Relaxed point defects in Al2BiSb (I-42d)

Each is one defect in a periodic cell, named by the atoms that it adds and removes. Nearby atoms may have rearranged, and its site needn't be the most stable one. Unless it was free, the lattice is the bulk crystal's, which may come from another functional.

Se in place of one Bi atom (Al24Bi11Sb12Se, charge -2, atomic moments summing to 0.3 μB), loosely relaxed in r2SCAN:
48
Lattice="3.1381 -9.4144 -6.2505 3.1381 9.4144 -6.2505 9.4144 -3.1381 6.2505" pbc="T T T"
Bi 6.191 -3.028 -9.432
Sb 9.354 0.002 -9.345
Al 4.742 1.67 -7.863
Al 4.65 -4.696 -7.819
Al 7.783 -1.477 -7.783
Sb 6.179 -6.255 -6.271
Bi 9.332 -3.126 -6.204
Se 15.367 -3.093 -6.229
Sb 6.227 0.07 -6.249
Sb 6.268 6.233 -6.235
Sb 12.545 0.07 -6.128
Al 13.97 -4.546 -4.771
Al 7.709 -4.746 -4.654
Al 4.753 -1.549 -4.709
Al 7.776 1.618 -4.692
Al 4.718 4.747 -4.661
Al 10.981 -1.526 -4.649
Bi 3.307 -6.452 -3.341
Bi 9.396 -6.285 -3.098
Sb 6.225 -3.128 -3.103
Sb 12.514 -3.067 -3.078
Bi 3.127 0.028 -3.149
Bi 9.381 0.07 -3.079
Sb 6.259 3.176 -3.123
Bi 9.406 6.286 -3.073
Al 4.592 -4.725 -1.625
Al 4.654 1.696 -1.56
Al 7.82 -7.93 -1.524
Al 10.951 -4.615 -1.53
Al 7.793 -1.592 -1.533
Al 10.984 1.738 -1.539
Al 7.795 4.682 -1.523
Al 10.903 -10.967 -1.386
Al 1.64 -1.303 -1.199
Bi 12.478 -6.262 0.042
Bi 6.28 -6.227 0.001
Sb 9.357 -3.113 0.013
Bi 6.212 0.029 0.025
Bi 12.5 0.045 0.012
Sb 9.355 3.164 0.043
Al 2.583 0.504 0.503
Al 7.926 -4.712 1.643
Al 4.594 -1.58 1.609
Al 10.881 -1.546 1.574
Al 7.9 1.528 1.617
Al 10.952 -7.813 1.804
Sb 9.359 -0.06 3.229
Sb 9.507 -6.087 3.318

Se in place of one Bi atom (Al24Bi11Sb12Se, charge +1), relaxed in HSE06:
48
Lattice="3.1381 -9.4144 -6.2505 3.1381 9.4144 -6.2505 9.4144 -3.1381 6.2505" pbc="T T T"
Bi 6.303 -3.108 -9.41
Sb 9.369 -0.015 -9.416
Bi 6.243 3.112 -9.404
Al 4.697 -4.737 -7.839
Al 7.834 -1.503 -7.791
Al 4.7 1.499 -7.797
Sb 6.233 -6.298 -6.291
Bi 3.146 3.148 -6.253
Bi 9.392 -3.159 -6.249
Sb 6.257 -0.006 -6.232
Sb 12.56 -0.023 -6.246
Al 4.701 -7.881 -4.749
Al 7.743 -4.734 -4.686
Al 14.131 -4.656 -4.744
Al 4.742 -1.579 -4.663
Al 11.027 -1.577 -4.69
Al 7.782 1.565 -4.686
Al 4.788 4.706 -4.688
Sb 12.594 -3.124 -3.175
Bi 9.413 -6.277 -3.141
Sb 6.269 -3.139 -3.128
Bi 3.114 0.022 -3.096
Bi 9.413 -0.002 -3.13
Sb 6.282 3.135 -3.126
Sb 12.543 3.178 -3.09
Bi 9.448 6.246 -3.096
Al 7.836 -7.916 -1.596
Al 4.695 -4.648 -1.587
Al 11.009 -4.648 -1.6
Al 7.85 -1.637 -1.564
Al 4.721 1.633 -1.555
Al 10.983 1.623 -1.566
Al 11.031 -10.976 -1.506
Al 1.527 -1.559 -1.498
Al 7.838 4.632 -1.545
Bi 6.272 -6.282 -0.011
Bi 12.545 -6.271 -0.009
Sb 3.133 -3.106 0.013
Sb 9.441 -3.141 -0.03
Bi 6.306 0.012 0.001
Sb 9.455 3.155 -0.001
Al 7.926 -4.705 1.538
Al 10.926 -1.568 1.55
Al 10.907 -7.817 1.572
Al 4.685 -1.555 1.585
Al 7.932 1.571 1.593
Sb 9.431 -0.038 3.152
Se 9.415 -3.134 6.247

Se in place of one Bi atom (Al24Bi11Sb12Se, atomic moments summing to 0.3 μB), relaxed in HSE06:
48
Lattice="3.1381 -9.4144 -6.2505 3.1381 9.4144 -6.2505 9.4144 -3.1381 6.2505" pbc="T T T"
Se 6.276 0.001 -12.486
Bi 6.282 -3.096 -9.392
Sb 9.373 0.002 -9.405
Bi 6.255 3.119 -9.402
Al 4.687 -4.736 -7.83
Al 7.837 -1.49 -7.788
Al 4.696 1.521 -7.791
Sb 6.224 -6.292 -6.274
Bi 9.4 3.14 -6.257
Bi 9.393 -3.142 -6.237
Sb 6.253 0.006 -6.228
Sb 6.271 6.285 -6.244
Al 4.689 -7.9 -4.755
Al 7.743 -4.725 -4.682
Al 14.132 -4.634 -4.743
Al 4.733 -1.565 -4.662
Al 11.031 -1.548 -4.682
Al 7.771 1.581 -4.676
Al 4.772 4.72 -4.678
Sb 12.585 -3.113 -3.159
Bi 9.402 -6.273 -3.128
Sb 6.257 -3.133 -3.125
Bi 3.099 0.003 -3.085
Bi 9.407 0.016 -3.112
Sb 6.272 3.152 -3.113
Al 7.822 -7.905 -1.571
Al 4.694 -4.648 -1.565
Al 10.995 -4.63 -1.589
Al 7.834 -1.624 -1.554
Al 4.699 1.639 -1.556
Al 10.984 1.652 -1.551
Al 7.847 4.663 -1.55
Al 11.022 -10.945 -1.433
Al 1.533 -1.57 -1.432
Sb 9.401 -9.398 0.002
Bi 12.531 -6.264 0
Sb 9.416 -3.136 -0.013
Bi 6.276 0.014 0.01
Bi 12.538 0.012 0.018
Sb 9.441 3.174 0.014
Al 10.891 -7.816 1.584
Al 7.902 -4.7 1.568
Al 4.655 -1.57 1.584
Al 10.901 -1.564 1.581
Al 7.921 1.577 1.589
Sb 9.42 -6.219 3.176
Bi 6.313 -3.117 3.168
Sb 9.394 -0.021 3.165

Se in place of one Bi atom (Al24Bi11Sb12Se, charge -1), relaxed in HSE06:
48
Lattice="3.1381 -9.4144 -6.2505 3.1381 9.4144 -6.2505 9.4144 -3.1381 6.2505" pbc="T T T"
Bi 6.215 -3.056 -9.426
Sb 9.373 -0.028 -9.416
Al 4.757 1.667 -7.864
Al 4.655 -4.737 -7.833
Al 7.804 -1.477 -7.814
Sb 6.21 -6.301 -6.302
Sb 6.262 0.068 -6.276
Bi 9.343 -3.125 -6.219
Se 15.25 -3.078 -6.182
Sb 6.342 6.223 -6.231
Sb 12.524 0.101 -6.13
Al 5.227 -8.754 -5.597
Al 7.713 -4.749 -4.669
Al 13.934 -4.582 -4.694
Al 4.801 -1.572 -4.747
Al 7.796 1.61 -4.701
Al 4.745 4.75 -4.686
Al 10.98 -1.52 -4.647
Bi 3.318 -6.473 -3.359
Bi 3.198 0.032 -3.21
Bi 9.392 -6.277 -3.1
Sb 6.237 -3.144 -3.111
Sb 12.5 -3.05 -3.056
Bi 9.4 0.08 -3.066
Sb 6.293 3.19 -3.149
Bi 9.442 6.252 -3.045
Al 7.798 -7.912 -1.555
Al 4.612 -4.745 -1.646
Al 4.71 1.697 -1.623
Al 10.964 -4.627 -1.522
Al 7.807 -1.607 -1.546
Al 11.025 1.759 -1.544
Al 7.804 4.665 -1.512
Al 10.866 -10.924 -1.391
Al 1.832 -1.238 -1.179
Bi 12.503 -6.296 0.042
Bi 6.294 -6.22 0.006
Sb 9.378 -3.118 0.023
Bi 6.209 0.005 0.01
Bi 12.518 0.046 0.007
Sb 9.366 3.142 0.048
Al 4.661 -1.636 1.635
Al 10.903 -1.544 1.571
Al 7.868 1.526 1.616
Al 7.971 -4.727 1.661
Al 10.957 -7.81 1.82
Sb 9.354 -0.07 3.212
Sb 9.568 -6.046 3.359

Se in place of one Bi atom (Al24Bi11Sb12Se, charge -3), relaxed in HSE06:
48
Lattice="3.1381 -9.4144 -6.2505 3.1381 9.4144 -6.2505 9.4144 -3.1381 6.2505" pbc="T T T"
Bi 6.038 -2.926 -9.641
Bi 6.256 2.997 -9.515
Sb 9.462 -0.109 -9.378
Al 4.799 -4.813 -7.975
Al 7.775 -1.614 -7.933
Al 4.595 1.495 -7.85
Sb 6.301 0.008 -6.369
Bi 9.402 -3.093 -6.26
Sb 6.282 6.168 -6.259
Sb 6.319 -6.224 -6.229
Sb 12.467 0.054 -6.226
Al 14.169 -3.877 -5.193
Al 4.933 -7.974 -4.787
Al 4.839 -1.601 -4.817
Al 7.843 -4.698 -4.672
Al 7.704 1.602 -4.706
Al 10.953 -1.472 -4.616
Al 4.648 4.76 -4.601
Bi 3.251 -0.009 -3.272
Sb 12.421 -3.124 -3.152
Bi 9.457 -6.298 -3.118
Sb 6.272 -3.156 -3.141
Bi 9.329 0.087 -3.068
Sb 6.208 3.158 -3.133
Sb 12.571 3.189 -3.052
Bi 9.408 6.277 -3.008
Al 7.821 -7.897 -1.571
Al 4.657 -4.727 -1.642
Al 1.805 -1.619 -1.605
Al 10.961 -4.622 -1.517
Al 7.807 -1.635 -1.521
Al 4.691 1.613 -1.543
Al 10.923 1.73 -1.465
Al 7.822 4.581 -1.517
Al 10.94 -11.369 -0.931
Se 0.946 0.332 -0.514
Bi 12.589 -6.338 -0.079
Bi 6.247 -6.26 -0.012
Bi 12.489 0.012 0.032
Sb 9.365 -3.158 0.06
Bi 6.287 0.016 0.053
Sb 9.458 3.269 0.146
Al 4.696 -1.668 1.543
Al 10.892 -7.812 1.555
Al 7.846 -4.694 1.644
Al 10.834 -1.539 1.647
Al 8.044 1.518 1.652
Sb 9.281 -0.18 3.349

Se in place of one Bi atom (Al24Bi11Sb12Se, charge -2, atomic moments summing to 0.3 μB), loosely relaxed in HSE06:
48
Lattice="3.1381 -9.4144 -6.2505 3.1381 9.4144 -6.2505 9.4144 -3.1381 6.2505" pbc="T T T"
Bi 6.19 -3.03 -9.434
Sb 9.358 0.003 -9.345
Al 4.741 1.68 -7.864
Al 4.658 -4.705 -7.817
Al 7.786 -1.477 -7.789
Sb 6.196 -6.254 -6.271
Sb 6.227 0.071 -6.259
Bi 9.338 -3.126 -6.208
Se 15.337 -3.1 -6.237
Sb 6.277 6.249 -6.222
Sb 12.55 0.079 -6.126
Al 13.957 -4.552 -4.768
Al 7.71 -4.74 -4.655
Al 4.761 -1.554 -4.711
Al 10.988 -1.522 -4.654
Al 7.778 1.618 -4.699
Al 4.723 4.75 -4.665
Bi 3.314 -6.454 -3.347
Bi 9.391 -6.287 -3.095
Sb 6.221 -3.136 -3.095
Sb 12.513 -3.062 -3.075
Bi 3.134 0.022 -3.148
Bi 9.387 0.071 -3.08
Sb 6.264 3.175 -3.132
Bi 9.405 6.283 -3.076
Al 4.575 -4.72 -1.62
Al 4.66 1.699 -1.567
Al 7.818 -7.935 -1.523
Al 10.955 -4.619 -1.53
Al 7.8 -1.598 -1.534
Al 10.99 1.743 -1.542
Al 7.798 4.677 -1.526
Al 10.889 -10.963 -1.392
Al 1.644 -1.298 -1.191
Bi 12.481 -6.273 0.046
Bi 6.277 -6.224 -0.009
Sb 9.361 -3.119 0.017
Bi 6.205 0.025 0.022
Bi 12.493 0.043 0.02
Sb 9.352 3.157 0.042
Al 2.576 0.518 0.514
Al 7.921 -4.714 1.644
Al 4.597 -1.578 1.622
Al 10.876 -1.545 1.585
Al 7.896 1.528 1.617
Al 10.949 -7.815 1.817
Sb 9.352 -0.055 3.233
Sb 9.505 -6.081 3.311

Sn in place of one Al atom (Al23Bi12Sb12Sn, charge -1), relaxed in r2SCAN:
48
Lattice="3.1381 -9.4144 -6.2505 3.1381 9.4144 -6.2505 9.4144 -3.1381 6.2505" pbc="T T T"
Bi 6.206 -3.127 -9.446
Sb 9.438 -0.161 -9.331
Bi 6.052 3.191 -9.32
Al 4.657 -4.787 -7.918
Al 7.79 -1.591 -7.803
Al 4.62 1.447 -7.784
Sb 6.352 -6.232 -6.475
Bi 9.452 -3.146 -6.264
Sb 6.254 -0.03 -6.263
Bi 9.377 3.11 -6.306
Sb 6.223 6.3 -6.258
Sb 12.578 -0.031 -6.241
Bi 3.351 -9.175 -6.035
Al 7.798 -4.733 -4.766
Al 14.126 -4.604 -4.835
Al 4.728 -1.597 -4.714
Al 11.053 -1.568 -4.687
Al 7.78 1.552 -4.716
Al 4.741 4.707 -4.695
Sn 5.695 -6.856 -3.734
Bi 9.4 -6.358 -3.172
Sb 6.235 -3.184 -3.178
Sb 12.533 -3.194 -3.17
Sb 6.273 3.122 -3.176
Bi 3.075 -0.082 -3.142
Bi 9.387 -0.03 -3.146
Sb 12.508 3.163 -3.125
Al 4.715 1.558 -1.671
Al 7.846 -8.013 -1.562
Al 10.957 -4.7 -1.616
Al 4.597 -4.645 -1.575
Al 7.808 -1.676 -1.6
Al 10.955 1.61 -1.588
Al 7.845 4.627 -1.605
Al 11.035 -11.039 -1.478
Al 1.42 -1.56 -1.459
Sb 9.392 -3.185 -0.054
Bi 12.538 -6.314 -0.047
Bi 6.266 -0.022 -0.042
Bi 12.501 -0.02 0.009
Sb 9.426 3.15 -0.028
Al 10.852 -7.788 1.537
Al 7.861 -4.729 1.53
Al 4.652 -1.604 1.536
Al 7.927 1.544 1.516
Al 10.884 -1.617 1.553
Bi 6.285 -3.145 3.11
Sb 9.347 -0.071 3.097

Sn in place of one Al atom (Al23Bi12Sb12Sn, charge -3), relaxed in r2SCAN:
48
Lattice="3.1381 -9.4144 -6.2505 3.1381 9.4144 -6.2505 9.4144 -3.1381 6.2505" pbc="T T T"
Bi 6.152 -3.002 -9.496
Bi 6.276 3.127 -9.352
Sb 9.434 -0.113 -9.244
Al 4.617 -4.743 -7.984
Al 4.717 1.494 -7.797
Al 7.866 -1.666 -7.728
Sb 6.92 -5.567 -7.086
Sb 6.306 -0.026 -6.256
Bi 3.162 -3.19 -6.213
Sb 12.6 -0.03 -6.186
Sb 6.168 6.262 -6.193
Bi 3.272 -9.194 -6.113
Bi 9.315 -3.286 -5.99
Al 14.034 -4.569 -4.892
Al 7.894 1.582 -4.787
Sn 5.558 -7.205 -4.701
Al 4.772 -1.556 -4.68
Al 11.057 -1.607 -4.685
Al 4.691 4.679 -4.593
Al 7.362 -5.134 -4.407
Sb 6.338 3.055 -3.226
Bi 9.486 -6.32 -3.082
Sb 12.566 -3.157 -3.115
Sb 6.214 -3.096 -3.067
Bi 3.043 -0.099 -3.122
Bi 9.419 -0.021 -3.139
Sb 12.512 3.133 -3.122
Bi 9.354 6.216 -3.098
Al 4.679 1.565 -1.685
Al 7.932 -8.008 -1.57
Al 10.95 1.614 -1.555
Al 10.97 -11.024 -1.518
Al 11.023 -4.676 -1.516
Al 4.601 -4.597 -1.536
Al 1.406 -1.611 -1.451
Al 7.807 -1.604 -1.535
Al 7.712 4.634 -1.513
Bi 6.327 -6.265 -0.146
Sb 9.392 -3.15 -0.011
Bi 6.172 -0.022 0.019
Bi 12.524 -0.032 0.018
Sb 9.364 3.128 -0.034
Al 7.867 1.551 1.521
Al 10.926 -7.866 1.638
Al 7.855 -4.725 1.555
Al 4.575 -1.622 1.628
Al 10.887 -1.596 1.587
Sb 9.3 -0.056 3.074

Sn in place of one Al atom (Al23Bi12Sb12Sn, charge -2, atomic moments summing to 0.3 μB), relaxed in r2SCAN:
48
Lattice="3.1381 -9.4144 -6.2505 3.1381 9.4144 -6.2505 9.4144 -3.1381 6.2505" pbc="T T T"
Bi 6.176 -3.129 -9.432
Sb 9.425 -0.178 -9.351
Bi 6.073 3.083 -9.444
Al 4.623 -4.8 -7.902
Al 7.771 -1.582 -7.801
Al 4.588 1.505 -7.792
Sb 6.366 -6.216 -6.485
Sb 6.223 -0.007 -6.278
Sb 6.22 6.276 -6.286
Bi 3.131 -3.191 -6.238
Bi 9.429 -3.145 -6.245
Sb 12.567 -0.007 -6.24
Bi 3.347 -9.16 -6.044
Al 14.123 -4.588 -4.832
Al 7.801 -4.776 -4.724
Al 4.757 -1.599 -4.7
Al 11.059 -1.559 -4.688
Al 7.778 1.556 -4.735
Al 4.724 4.72 -4.69
Sn 5.86 -6.842 -3.718
Sb 6.245 -3.201 -3.159
Sb 12.537 -3.173 -3.158
Sb 6.273 3.125 -3.187
Bi 9.468 -6.338 -3.142
Bi 3.088 -0.083 -3.139
Bi 9.374 -0.032 -3.146
Sb 12.48 3.187 -3.128
Al 4.721 1.565 -1.663
Al 7.86 -8.016 -1.61
Al 4.541 -4.711 -1.643
Al 11.037 -4.705 -1.588
Al 7.818 -1.694 -1.581
Al 10.946 1.618 -1.594
Al 7.828 4.642 -1.602
Al 11.003 -11.031 -1.471
Al 1.415 -1.557 -1.461
Bi 6.235 -6.308 -0.09
Sb 9.425 -3.195 -0.048
Bi 6.276 -0.017 -0.032
Bi 12.471 -0.01 0.032
Sb 9.425 3.165 -0.038
Al 7.848 -4.727 1.511
Al 4.641 -1.611 1.522
Al 7.948 1.56 1.527
Al 10.824 -7.788 1.594
Al 10.877 -1.614 1.581
Bi 6.272 -3.143 3.098
Sb 9.316 -0.079 3.103

Sn in place of one Al atom (Al23Bi12Sb12Sn, charge -1), relaxed in HSE06:
48
Lattice="3.1381 -9.4144 -6.2505 3.1381 9.4144 -6.2505 9.4144 -3.1381 6.2505" pbc="T T T"
Bi 6.2 -3.119 -9.449
Sb 9.452 -0.157 -9.327
Bi 6.057 3.198 -9.316
Al 4.663 -4.788 -7.912
Al 7.795 -1.582 -7.81
Al 4.621 1.449 -7.789
Sb 6.353 -6.231 -6.459
Bi 9.455 -3.137 -6.266
Sb 6.253 -0.029 -6.266
Sb 6.212 6.303 -6.265
Sb 12.592 -0.043 -6.248
Bi 3.356 -9.172 -6.032
Al 14.12 -4.607 -4.852
Al 7.802 -4.727 -4.764
Al 4.736 -1.599 -4.708
Al 11.061 -1.568 -4.688
Al 7.782 1.556 -4.722
Al 4.741 4.71 -4.695
Sn 5.691 -6.871 -3.741
Bi 9.39 -6.354 -3.167
Sb 6.238 -3.194 -3.175
Sb 12.538 -3.199 -3.172
Sb 6.274 3.12 -3.178
Bi 3.076 -0.08 -3.138
Bi 9.386 -0.031 -3.144
Sb 12.519 3.158 -3.133
Al 4.712 1.567 -1.664
Al 7.855 -8.014 -1.553
Al 10.954 -4.694 -1.613
Al 4.598 -4.638 -1.57
Al 7.806 -1.681 -1.597
Al 10.958 1.618 -1.591
Al 7.845 4.626 -1.604
Al 11.038 -11.052 -1.483
Al 1.411 -1.561 -1.462
Bi 6.241 -6.302 -0.074
Bi 12.539 -6.311 -0.046
Sb 9.39 -3.183 -0.042
Bi 6.257 -0.026 -0.04
Bi 12.501 -0.017 0.008
Sb 9.413 3.136 -0.026
Al 10.85 -7.797 1.533
Al 7.861 -4.736 1.533
Al 4.641 -1.613 1.531
Al 7.914 1.54 1.522
Al 10.881 -1.61 1.561
Bi 6.28 -3.143 3.101
Sb 9.342 -0.065 3.105

Sn in place of one Al atom (Al23Bi12Sb12Sn, charge -3), loosely relaxed in HSE06:
48
Lattice="3.1381 -9.4144 -6.2505 3.1381 9.4144 -6.2505 9.4144 -3.1381 6.2505" pbc="T T T"
Bi 6.162 -3.003 -9.488
Bi 6.272 3.125 -9.342
Sb 9.44 -0.109 -9.237
Al 4.631 -4.746 -7.987
Al 4.709 1.491 -7.797
Al 7.878 -1.667 -7.728
Sb 6.924 -5.562 -7.07
Sb 6.311 -0.027 -6.265
Bi 3.16 -3.192 -6.222
Sb 12.608 -0.03 -6.185
Sb 6.173 6.27 -6.197
Bi 3.257 -9.209 -6.113
Bi 9.303 -3.299 -5.989
Al 14.032 -4.581 -4.884
Al 7.878 1.581 -4.776
Sn 5.536 -7.221 -4.692
Al 4.772 -1.559 -4.689
Al 11.05 -1.613 -4.706
Al 4.697 4.688 -4.599
Al 7.343 -5.155 -4.387
Sb 6.336 3.07 -3.219
Bi 9.489 -6.323 -3.081
Sb 12.561 -3.151 -3.127
Sb 6.212 -3.096 -3.07
Bi 3.049 -0.097 -3.127
Bi 9.421 -0.025 -3.144
Sb 12.52 3.131 -3.124
Bi 9.362 6.223 -3.105
Al 4.68 1.582 -1.691
Al 7.933 -8.007 -1.564
Al 10.948 1.621 -1.557
Al 10.975 -11.022 -1.518
Al 11.026 -4.67 -1.524
Al 4.604 -4.598 -1.537
Al 1.408 -1.609 -1.455
Al 7.809 -1.61 -1.536
Al 7.714 4.649 -1.513
Bi 6.322 -6.27 -0.137
Sb 9.395 -3.153 -0.009
Bi 6.17 -0.02 0.012
Bi 12.523 -0.025 0.017
Sb 9.357 3.133 -0.035
Al 7.869 1.547 1.519
Al 10.929 -7.869 1.638
Al 7.861 -4.727 1.559
Al 4.572 -1.617 1.631
Al 10.886 -1.593 1.587
Sb 9.302 -0.052 3.076

Sn in place of one Al atom (Al23Bi12Sb12Sn, charge -2, atomic moments summing to 0.3 μB), relaxed in HSE06:
48
Lattice="3.1381 -9.4144 -6.2505 3.1381 9.4144 -6.2505 9.4144 -3.1381 6.2505" pbc="T T T"
Bi 6.177 -3.121 -9.436
Bi 6.09 3.083 -9.442
Sb 9.436 -0.17 -9.344
Al 4.628 -4.797 -7.9
Al 7.774 -1.572 -7.805
Al 4.593 1.512 -7.795
Sb 6.37 -6.215 -6.483
Sb 6.223 -0.004 -6.28
Sb 6.21 6.284 -6.29
Bi 3.132 -3.189 -6.234
Bi 9.428 -3.139 -6.245
Sb 12.577 -0.018 -6.242
Bi 3.346 -9.159 -6.034
Al 14.115 -4.593 -4.84
Al 7.803 -4.778 -4.723
Al 4.767 -1.604 -4.696
Al 11.062 -1.561 -4.688
Al 7.78 1.559 -4.74
Al 4.727 4.723 -4.692
Sn 5.851 -6.859 -3.735
Sb 6.247 -3.215 -3.156
Sb 12.545 -3.171 -3.157
Sb 6.274 3.124 -3.189
Bi 9.462 -6.335 -3.136
Bi 3.089 -0.084 -3.138
Bi 9.375 -0.03 -3.143
Sb 12.488 3.182 -3.137
Al 4.723 1.569 -1.663
Al 7.867 -8.016 -1.601
Al 4.54 -4.703 -1.638
Al 11.039 -4.697 -1.585
Al 7.815 -1.697 -1.583
Al 10.949 1.626 -1.593
Al 7.827 4.644 -1.601
Al 11.006 -11.041 -1.473
Al 1.403 -1.556 -1.464
Bi 6.235 -6.307 -0.106
Sb 9.42 -3.194 -0.042
Bi 6.271 -0.021 -0.029
Bi 12.471 -0.008 0.035
Sb 9.412 3.155 -0.036
Al 7.846 -4.731 1.513
Al 4.629 -1.614 1.519
Al 7.938 1.556 1.531
Al 10.826 -7.803 1.594
Al 10.872 -1.612 1.585
Bi 6.267 -3.138 3.091
Sb 9.312 -0.076 3.11

I in place of one Sb atom (Al24Bi12ISb11), loosely relaxed in r2SCAN:
48
Lattice="3.1381 -9.4144 -6.2505 3.1381 9.4144 -6.2505 9.4144 -3.1381 6.2505" pbc="T T T"
Bi 6.15 -2.889 -9.12
Al 8.967 -2.565 -8.869
Al 4.704 -4.806 -7.865
Al 4.538 1.692 -7.847
Sb 6.259 -6.299 -6.283
Bi 9.351 -3.104 -6.19
I 6.257 0.007 -6.208
Bi 3.241 3.306 -6.071
Al 4.753 -7.887 -4.747
Al 7.76 -4.748 -4.695
Al 14.036 -4.728 -4.681
Al 11.068 -1.582 -4.71
Al 4.591 -1.665 -4.57
Al 7.869 1.7 -4.559
Al 4.877 5.067 -4.386
Sb 6.263 -9.373 -3.155
Bi 3.154 -6.303 -3.158
Bi 9.404 -6.289 -3.131
Sb 6.28 -3.144 -3.141
Sb 12.539 -3.14 -3.113
Bi 9.454 -0.021 -3.141
Bi 3.071 0.056 -3.124
Sb 12.51 3.118 -3.142
Sb 6.24 3.165 -3.086
Bi 9.358 6.238 -3.132
Al 10.966 -10.973 -1.598
Al 7.855 -7.946 -1.582
Al 4.671 -4.635 -1.588
Al 10.955 -4.649 -1.565
Al 1.542 -1.651 -1.595
Al 7.853 -1.619 -1.584
Al 4.723 1.601 -1.551
Al 11.014 1.592 -1.516
Al 7.803 4.648 -1.469
Bi 6.272 -6.278 -0.061
Sb 9.428 -9.442 -0.028
Bi 12.518 -6.326 -0.037
Sb 3.15 -3.099 -0.046
Sb 9.405 -3.133 -0.013
Bi 6.312 -0.009 -0.016
Sb 9.431 3.112 -0.002
Bi 12.52 6.235 -0.023
Al 4.641 -1.534 1.54
Al 10.914 -1.511 1.496
Al 10.889 -7.86 1.576
Al 7.88 -4.704 1.563
Al 7.909 1.574 1.551
Sb 9.382 -0.024 3.102

I in place of one Sb atom (Al24Bi12ISb11, charge -2), loosely relaxed in r2SCAN:
48
Lattice="3.1381 -9.4144 -6.2505 3.1381 9.4144 -6.2505 9.4144 -3.1381 6.2505" pbc="T T T"
Bi 6.189 -3.011 -9.321
Al 8.988 -2.656 -9.048
Al 4.563 1.715 -8.056
Al 4.704 -4.671 -7.729
I 6.471 0.161 -7.064
Bi 9.234 -3.033 -6.251
Sb 6.267 -6.217 -6.17
Bi 15.645 -3.134 -6.228
Bi 3.159 3.191 -6.221
Bi 3.377 -2.848 -6.094
Bi 9.205 2.859 -5.987
Al 11.063 -1.567 -4.818
Al 4.772 -7.862 -4.677
Al 13.984 -4.729 -4.726
Al 7.825 -4.698 -4.574
Al 4.779 4.861 -4.586
Al 5.09 -1.23 -4.235
Al 6.931 0.677 -4.25
Sb 6.373 -9.398 -3.204
Bi 3.173 -6.156 -3.211
Sb 12.475 -3.127 -3.206
Bi 9.415 -0.078 -3.212
Sb 6.208 3.082 -3.209
Sb 12.517 3.117 -3.117
Bi 9.452 -6.279 -3.029
Bi 3.026 0.069 -2.971
Sb 6.298 -3.245 -2.945
Al 10.987 -10.913 -1.602
Al 10.918 1.587 -1.575
Al 7.671 4.719 -1.607
Al 7.78 -7.855 -1.481
Al 11.043 -4.609 -1.485
Al 1.505 -1.656 -1.516
Al 7.967 -1.7 -1.543
Al 4.663 1.72 -1.508
Al 4.767 -4.789 -1.398
Bi 6.378 0.049 -0.103
Sb 9.339 3.17 -0.085
Sb 9.492 -9.341 -0.028
Sb 3.178 -3.116 -0.026
Sb 9.432 -3.171 0.11
Al 11.015 -7.667 1.503
Al 7.824 -4.816 1.523
Al 4.751 -1.501 1.466
Al 10.933 -1.525 1.602
Al 7.915 1.609 1.568
Bi 6.273 -3.158 3.096
Sb 9.437 0.069 3.154

I in place of one Sb atom (Al24Bi12ISb11, charge -4), loosely relaxed in r2SCAN:
48
Lattice="3.1381 -9.4144 -6.2505 3.1381 9.4144 -6.2505 9.4144 -3.1381 6.2505" pbc="T T T"
Bi 6.182 -3.117 -9.282
Al 8.958 -2.624 -8.96
Al 4.511 1.767 -8.089
Al 4.616 -4.728 -7.712
I 6.497 0.202 -7.511
Sb 12.511 -0.019 -6.26
Sb 6.232 -6.272 -6.204
Bi 15.628 -3.168 -6.218
Bi 3.365 -2.864 -6.075
Bi 9.082 -2.916 -6.147
Bi 9.174 2.866 -6.065
Bi 3.294 3.153 -6.061
Al 4.701 -7.842 -4.663
Al 10.945 -1.545 -4.697
Al 5.434 -0.991 -4.726
Al 7.733 -4.73 -4.57
Al 13.993 -4.721 -4.615
Al 7.317 1.016 -4.523
Al 4.927 4.84 -4.447
Sb 6.358 -9.411 -3.259
Bi 3.078 -6.06 -3.293
Sb 12.405 -3.123 -3.163
Sb 6.246 -3.121 -3.055
Bi 3.197 -0.061 -3.122
Sb 12.523 3.083 -3.052
Bi 9.368 6.188 -3.099
Bi 9.395 -6.309 -3.038
Bi 9.491 0.034 -3.019
Sb 6.324 3.091 -3.025
Al 10.936 -10.959 -1.574
Al 7.965 -1.715 -1.558
Al 1.574 -1.614 -1.552
Al 7.74 -7.929 -1.503
Al 4.759 -4.715 -1.504
Al 11.014 -4.684 -1.461
Al 4.643 1.654 -1.533
Al 11.03 1.579 -1.362
Al 7.613 4.788 -1.412
Bi 6.364 -0.001 -0.094
Sb 3.176 -3.14 -0.022
Sb 9.342 3.19 0.021
Sb 9.398 -3.215 0.119
Al 10.883 -7.639 1.374
Al 4.758 -1.561 1.484
Al 7.809 -4.885 1.584
Al 10.958 -1.604 1.634
Al 7.881 1.567 1.584
Sb 9.399 -0.009 3.151
